Relaxed structures from a DFT study of S on O's site next to interstitial H in HfO2 (P21/c); at a 3-fold site of O

They can include metastable forms, forms that only their symmetry keeps from distorting, and reference structures, such as a clean host or a free molecule. Many lattices were held, and may come from another functional. Learned potentials proposed many of the starting structures, and made any amorphous part.

A supercell with the defect (1 H, 32 Hf, 63 O and 1 S atoms, charge -1), relaxed in r2SCAN:
97
Lattice="1.7293 0 -10.4475 9.3624 0 5.2101 -5.1136 -10.3633 0.0068" pbc="T T T"
O -1.488 -8.35 -9.402
Hf 0.398 -2.363 -9.355
Hf -2.448 -10.114 -8.999
O -0.708 -5.924 -8.678
O 4.383 -0.86 -8.706
O 1.038 -9.016 -7.946
O 1.033 -3.82 -7.938
O 1.539 -6.513 -7.727
O 1.552 -1.317 -7.726
O -1.75 -9.551 -7.081
O 3.312 -4.293 -7.017
Hf 5.027 -5.344 -6.754
Hf 5.085 -0.215 -6.766
Hf -0.009 -5.385 -6.746
Hf -2.898 -8.03 -6.343
Hf 2.195 -7.986 -6.314
Hf 2.165 -2.761 -6.298
Hf 7.299 -2.798 -6.317
O -1.178 -6.919 -6.069
O 3.903 -6.898 -6.045
O 3.91 -1.72 -6.025
O 0.653 -9.111 -5.346
O 5.635 -9.068 -5.311
O 0.626 -3.918 -5.33
O 5.701 -3.883 -5.332
O 1.108 -6.438 -5.113
O 6.176 -6.354 -5.133
O 1.121 -1.205 -5.095
O 6.216 -1.24 -5.122
O -2.021 -8.812 -4.598
O 2.911 -8.592 -4.381
O 2.908 -3.422 -4.373
O 8.007 -3.416 -4.408
Hf -0.456 -7.587 -4.164
Hf 4.668 -7.56 -4.132
Hf -0.444 -2.37 -4.127
Hf 4.641 -2.359 -4.127
Hf 1.784 -10.144 -3.712
Hf 1.76 -4.982 -3.694
Hf 6.862 -4.943 -3.704
Hf -3.333 -10.045 -3.615
O -1.629 -6.079 -3.436
O 3.495 -6.027 -3.432
O 3.513 -0.815 -3.362
O 8.618 -0.832 -3.436
O 0.178 -9.074 -2.705
O 5.287 -9.029 -2.708
H -2.977 -8.231 -2.741
O 0.19 -3.892 -2.722
O 5.29 -3.857 -2.708
O 0.679 -6.559 -2.511
O 5.806 -6.517 -2.518
O 0.632 -1.428 -2.538
O 5.89 -1.4 -2.533
O 2.482 -9.528 -1.773
O 2.454 -4.418 -1.763
O 7.608 -4.346 -1.791
Hf -0.876 -5.411 -1.53
Hf 4.237 -5.423 -1.523
Hf 4.432 -0.319 -1.487
Hf 9.362 -0.202 -1.519
Hf 1.324 -7.992 -1.071
Hf 6.472 -2.855 -1.068
Hf 1.365 -2.825 -1.1
S -2.95 -10.029 -1.045
O 3.285 -2.032 -0.914
O -2.062 -6.924 -0.803
O 3.068 -6.943 -0.821
O 8.193 -1.752 -0.831
O -0.218 -9.132 -0.092
O 4.889 -9.079 -0.083
O 4.914 -3.997 -0.08
O -0.243 -3.936 -0.118
O 5.395 -6.479 0.108
O 0.238 -6.438 0.099
O 0.194 -1.304 0.117
O 5.435 -1.283 0.124
O 2.05 -8.611 0.834
O 7.198 -3.474 0.826
O 2.04 -3.424 0.835
Hf 3.786 -7.551 1.095
Hf -1.373 -7.542 1.108
Hf 3.802 -2.413 1.075
Hf 0.856 -4.956 1.513
Hf 6.009 -4.993 1.527
Hf 0.905 -10.139 1.557
O 2.575 -6.013 1.776
O 7.716 -0.873 1.794
O 4.264 -9.054 2.495
O 4.43 -3.833 2.506
O 4.826 -6.432 2.695
O 4.926 -1.332 2.716
O 6.737 -4.348 3.433
O 1.605 -9.528 3.458
Hf 8.498 -0.215 3.697
Hf 5.495 -7.833 4.114
O 7.276 -1.731 4.396

A supercell with the defect (1 H, 32 Hf, 63 O and 1 S atoms, charge -1), relaxed in HSE06:
97
Lattice="1.7293 0 -10.4475 9.3624 0 5.2101 -5.1136 -10.3633 0.0068" pbc="T T T"
O -1.478 -8.359 -9.419
Hf 0.394 -2.36 -9.355
Hf -2.443 -10.109 -9.001
O -0.719 -5.94 -8.661
O 4.375 -0.869 -8.696
O 1.047 -9.016 -7.953
O 1.043 -3.824 -7.947
O 1.529 -6.511 -7.718
O 1.539 -1.32 -7.716
O -1.742 -9.537 -7.092
O 3.324 -4.278 -7.032
Hf 5.024 -5.345 -6.754
Hf 5.081 -0.214 -6.766
Hf -0.014 -5.386 -6.746
Hf -2.895 -8.03 -6.34
Hf 2.198 -7.986 -6.312
Hf 2.169 -2.763 -6.299
Hf 7.305 -2.798 -6.317
O -1.188 -6.906 -6.052
O 3.892 -6.881 -6.027
O 3.902 -1.708 -6.013
O 0.66 -9.108 -5.352
O 5.643 -9.061 -5.317
O 0.637 -3.916 -5.338
O 5.711 -3.881 -5.341
O 1.097 -6.438 -5.105
O 6.168 -6.354 -5.127
O 1.111 -1.207 -5.087
O 6.206 -1.239 -5.115
O -2.022 -8.814 -4.601
O 2.919 -8.608 -4.396
O 2.918 -3.436 -4.389
O 8.018 -3.433 -4.425
Hf -0.461 -7.585 -4.162
Hf 4.665 -7.561 -4.133
Hf -0.448 -2.368 -4.126
Hf 4.638 -2.358 -4.13
Hf 1.787 -10.143 -3.711
Hf 1.765 -4.981 -3.694
Hf 6.865 -4.941 -3.704
Hf -3.33 -10.046 -3.617
O -1.634 -6.085 -3.425
O 3.485 -6.045 -3.414
O 3.508 -0.823 -3.352
O 8.607 -0.848 -3.419
O 0.187 -9.078 -2.711
O 5.298 -9.032 -2.714
H -2.969 -8.231 -2.738
O 0.201 -3.897 -2.73
O 5.299 -3.86 -2.717
O 0.669 -6.559 -2.503
O 5.797 -6.517 -2.512
O 0.619 -1.433 -2.529
O 5.88 -1.399 -2.526
O 2.492 -9.512 -1.789
O 2.465 -4.401 -1.78
O 7.617 -4.329 -1.807
Hf -0.878 -5.41 -1.533
Hf 4.233 -5.424 -1.524
Hf 4.429 -0.323 -1.485
Hf 9.359 -0.203 -1.52
S -2.958 -10.031 -1.053
Hf 1.328 -7.994 -1.07
Hf 6.477 -2.856 -1.067
Hf 1.367 -2.829 -1.099
O 3.276 -2.02 -0.897
O -2.068 -6.91 -0.792
O 3.057 -6.926 -0.803
O 8.183 -1.737 -0.813
O -0.208 -9.135 -0.101
O 4.899 -9.077 -0.091
O 4.924 -3.995 -0.088
O -0.231 -3.936 -0.127
O 5.382 -6.478 0.115
O 0.229 -6.439 0.106
O 0.185 -1.299 0.125
O 5.425 -1.284 0.129
O 2.058 -8.626 0.818
O 7.208 -3.487 0.809
O 2.048 -3.439 0.822
Hf 3.783 -7.552 1.095
Hf -1.375 -7.539 1.108
Hf 3.796 -2.412 1.075
Hf 0.86 -4.956 1.514
Hf 6.012 -4.991 1.525
Hf 0.909 -10.139 1.557
O 2.565 -6.03 1.795
O 7.705 -0.887 1.811
O 4.271 -9.062 2.486
O 4.441 -3.834 2.497
O 4.82 -6.433 2.701
O 4.916 -1.329 2.723
O 1.613 -9.512 3.442
O 6.746 -4.333 3.416
Hf 8.497 -0.212 3.695
Hf 5.502 -7.83 4.117
O 7.267 -1.713 4.415

A supercell with the defect (1 H, 32 Hf, 63 O and 1 S atoms, charge -1), relaxed in PBEsol:
97
Lattice="1.7293 0 -10.4475 9.3624 0 5.2101 -5.1136 -10.3633 0.0068" pbc="T T T"
O -1.484 -8.352 -9.413
Hf 0.399 -2.358 -9.354
Hf -2.449 -10.11 -9.003
O -0.712 -5.927 -8.675
O 4.382 -0.858 -8.706
O 1.04 -9.015 -7.943
O 1.033 -3.819 -7.936
O 1.538 -6.514 -7.729
O 1.552 -1.318 -7.73
O -1.746 -9.548 -7.084
O 3.315 -4.292 -7.02
Hf 5.028 -5.349 -6.753
Hf 5.088 -0.22 -6.766
Hf -0.008 -5.392 -6.745
Hf -2.9 -8.035 -6.341
Hf 2.193 -7.992 -6.314
Hf 2.161 -2.765 -6.299
Hf 7.298 -2.803 -6.317
O -1.183 -6.917 -6.064
O 3.902 -6.898 -6.042
O 3.907 -1.719 -6.024
O 0.652 -9.113 -5.343
O 5.634 -9.069 -5.31
O 0.626 -3.921 -5.329
O 5.702 -3.884 -5.33
O 1.108 -6.438 -5.114
O 6.175 -6.354 -5.132
O 1.119 -1.206 -5.098
O 6.215 -1.239 -5.124
O -2.022 -8.81 -4.596
O 2.913 -8.593 -4.383
O 2.91 -3.423 -4.378
O 8.011 -3.418 -4.41
Hf -0.455 -7.582 -4.162
Hf 4.67 -7.555 -4.13
Hf -0.444 -2.367 -4.13
Hf 4.642 -2.353 -4.127
Hf 1.78 -10.139 -3.712
Hf 1.757 -4.977 -3.695
Hf 6.859 -4.938 -3.704
Hf -3.336 -10.044 -3.612
O -1.632 -6.08 -3.433
O 3.492 -6.028 -3.429
O 3.51 -0.813 -3.359
O 8.614 -0.833 -3.434
O 0.179 -9.072 -2.702
O 5.288 -9.03 -2.708
H -2.966 -8.233 -2.741
O 0.191 -3.888 -2.719
O 5.289 -3.856 -2.707
O 0.678 -6.558 -2.512
O 5.805 -6.518 -2.519
O 0.636 -1.427 -2.542
O 5.888 -1.4 -2.535
O 2.484 -9.527 -1.775
O 2.459 -4.414 -1.767
O 7.609 -4.346 -1.793
Hf -0.874 -5.415 -1.53
Hf 4.239 -5.428 -1.522
Hf 4.431 -0.319 -1.485
Hf 9.364 -0.206 -1.519
Hf 1.321 -7.997 -1.071
Hf 6.467 -2.859 -1.069
Hf 1.363 -2.828 -1.1
S -2.959 -10.037 -1.042
O 3.283 -2.026 -0.91
O -2.064 -6.927 -0.805
O 3.064 -6.941 -0.819
O 8.189 -1.752 -0.831
O -0.222 -9.133 -0.089
O 4.889 -9.08 -0.082
O 4.912 -3.996 -0.079
O -0.241 -3.936 -0.117
O 5.392 -6.477 0.106
O 0.237 -6.437 0.098
O 0.197 -1.304 0.114
O 5.437 -1.283 0.124
O 2.051 -8.611 0.831
O 7.2 -3.475 0.823
O 2.044 -3.424 0.833
Hf -1.369 -7.539 1.107
Hf 3.79 -7.546 1.096
Hf 3.805 -2.408 1.076
Hf 0.854 -4.951 1.512
Hf 6.007 -4.988 1.527
Hf 0.905 -10.135 1.558
O 2.574 -6.015 1.779
O 7.716 -0.873 1.796
O 4.264 -9.051 2.497
O 4.432 -3.833 2.508
O 4.829 -6.433 2.694
O 4.926 -1.333 2.715
O 6.74 -4.347 3.431
O 1.609 -9.528 3.457
Hf 8.505 -0.218 3.698
Hf 5.49 -7.838 4.119
O 7.276 -1.729 4.399

A supercell with the defect (1 H, 32 Hf, 63 O and 1 S atoms, charge -1), relaxed in RPBE:
97
Lattice="1.7293 0 -10.4475 9.3624 0 5.2101 -5.1136 -10.3633 0.0068" pbc="T T T"
O -1.509 -8.328 -9.375
Hf 0.397 -2.365 -9.353
Hf -2.451 -10.119 -8.999
O -0.684 -5.89 -8.717
O 4.402 -0.837 -8.727
O 1.025 -9.015 -7.937
O 1.02 -3.811 -7.926
O 1.554 -6.519 -7.74
O 1.567 -1.316 -7.738
O -1.766 -9.578 -7.061
O 3.288 -4.326 -6.984
Hf -0.003 -5.387 -6.75
Hf 5.029 -5.343 -6.755
Hf 5.09 -0.217 -6.767
Hf -2.9 -8.031 -6.345
Hf 2.193 -7.986 -6.315
Hf 2.159 -2.757 -6.295
Hf 7.292 -2.801 -6.314
O -1.156 -6.947 -6.105
O 3.927 -6.932 -6.08
O 3.925 -1.747 -6.048
O 0.644 -9.116 -5.338
O 5.622 -9.08 -5.302
O 0.611 -3.925 -5.319
O 5.683 -3.89 -5.321
O 1.124 -6.433 -5.125
O 6.189 -6.351 -5.143
O 1.134 -1.2 -5.104
O 6.227 -1.237 -5.131
O -2.025 -8.804 -4.592
O 7.981 -3.38 -4.373
O 2.889 -8.554 -4.345
O 2.883 -3.388 -4.338
Hf -0.451 -7.586 -4.168
Hf 4.67 -7.556 -4.131
Hf -0.44 -2.369 -4.131
Hf 4.64 -2.358 -4.122
Hf 1.782 -10.142 -3.712
Hf 1.753 -4.979 -3.691
Hf 6.86 -4.946 -3.704
Hf -3.337 -10.04 -3.601
O -1.615 -6.059 -3.462
O 3.516 -5.987 -3.466
O 8.639 -0.796 -3.47
O 3.52 -0.793 -3.374
O 0.164 -9.064 -2.698
O 5.269 -9.024 -2.698
H -2.958 -8.249 -2.733
O 0.174 -3.881 -2.71
O 5.277 -3.851 -2.698
O 0.654 -1.42 -2.551
O 0.692 -6.56 -2.522
O 5.817 -6.517 -2.527
O 5.903 -1.4 -2.542
O 7.587 -4.383 -1.76
O 2.456 -9.565 -1.737
O 2.43 -4.45 -1.727
Hf -0.875 -5.413 -1.526
Hf 4.239 -5.421 -1.523
Hf 4.433 -0.31 -1.491
Hf 9.364 -0.2 -1.517
Hf 1.32 -7.99 -1.072
Hf 6.468 -2.856 -1.069
Hf 1.366 -2.817 -1.099
S -2.956 -10.048 -1.019
O 3.092 -6.979 -0.859
O 3.304 -2.052 -0.944
O 8.215 -1.787 -0.868
O -2.042 -6.965 -0.832
O -0.236 -9.131 -0.082
O 4.875 -9.083 -0.07
O 4.9 -4.002 -0.069
O -0.259 -3.938 -0.108
O 5.412 -6.478 0.098
O 0.252 -6.435 0.089
O 0.201 -1.31 0.11
O 5.451 -1.278 0.116
O 2.027 -8.575 0.866
O 2.022 -3.388 0.863
O 7.179 -3.444 0.858
Hf -1.375 -7.549 1.103
Hf 3.789 -7.548 1.091
Hf 3.807 -2.411 1.073
Hf 0.852 -4.953 1.511
Hf 6.008 -4.995 1.53
Hf 0.903 -10.137 1.557
O 2.598 -5.976 1.738
O 7.74 -0.839 1.76
O 4.258 -9.039 2.512
O 4.416 -3.829 2.516
O 4.839 -6.439 2.685
O 4.941 -1.338 2.706
O 1.586 -9.562 3.491
O 6.714 -4.383 3.469
Hf 8.5 -0.22 3.7
Hf 5.492 -7.846 4.112
O 7.296 -1.768 4.361
